Relaxed crystal structures

Cu2HgSnSeS3 (Cm), relaxed in r2SCAN+rVV10:
{"group": "Cm", "cell": {"a": 7.956, "b": 7.955, "c": 6.778, "beta": 125.6}, "sites": [["Cu", "4b", 0, 0.2356, 0], ["Hg", "2a", 0.4927, 0, 0.4807], ["Sn", "2a", 0.9857, 0, 0.4836], ["Se", "2a", 0.379, 0, 0.777], ["S", "2a", 0.8889, 0, 0.7661], ["S", "4b", 0.3505, 0.2603, 0.2042]]}

Zr2CuSi2PSe (P4/nmm), relaxed in r2SCAN+rVV10:
{"group": "P4/nmm", "origin": 2, "cell": {"a": 3.585, "c": 18.037}, "sites": [["Cu", "2a", 0.75, 0.25, 0], ["P", "2c", 0.25, 0.25, 0.0882], ["Zr", "2c", 0.25, 0.25, 0.8586], ["Si", "4f", 0.75, 0.25, 0.2613], ["Zr", "2c", 0.25, 0.25, 0.381], ["Se", "2c", 0.25, 0.25, 0.5608]]}

Hf2CuSi2PSe (P4/nmm), relaxed in r2SCAN+rVV10:
{"group": "P4/nmm", "origin": 2, "cell": {"a": 3.55, "c": 18.03}, "sites": [["Cu", "2a", 0.75, 0.25, 0], ["P", "2c", 0.25, 0.25, 0.0898], ["Hf", "2c", 0.25, 0.25, 0.8581], ["Si", "4f", 0.75, 0.25, 0.2601], ["Hf", "2c", 0.25, 0.25, 0.3779], ["Se", "2c", 0.25, 0.25, 0.5626]]}

KHf4Cu2Si4P2Se2F (I4/mmm), relaxed in r2SCAN+rVV10:
{"group": "I4/mmm", "cell": {"a": 3.531, "c": 45.392}, "sites": [["K", "2a", 0, 0, 0], ["F", "2b", 0, 0, 0.5], ["Se", "4e", 0, 0, 0.074], ["Hf", "4e", 0, 0, 0.4005], ["Si", "8g", 0, 0.5, 0.1462], ["Hf", "4e", 0, 0, 0.1934], ["P", "4e", 0, 0, 0.2858], ["Cu", "4d", 0, 0.5, 0.25]]}

CsHf8Cu4Si8P4Se4Br (Cmmm), relaxed in r2SCAN+rVV10:
{"group": "Cmmm", "cell": {"a": 4.984, "b": 44.319, "c": 4.988}, "sites": [["Cs", "2a", 0, 0, 0], ["Br", "2c", 0.5, 0, 0.5], ["Se", "4i", 0, 0.4307, 0], ["Se", "4j", 0, 0.0693, 0.5], ["Hf", "4i", 0, 0.0959, 0], ["Hf", "4j", 0, 0.4046, 0.5], ["Si", "16r", 0.2501, 0.1435, 0.2502], ["Hf", "4i", 0, 0.308, 0], ["Hf", "4j", 0, 0.1919, 0.5], ["P", "4i", 0, 0.2132, 0], ["P", "4j", 0, 0.2868, 0.5], ["Cu", "8m", 0.25, 0.25, 0.25]]}
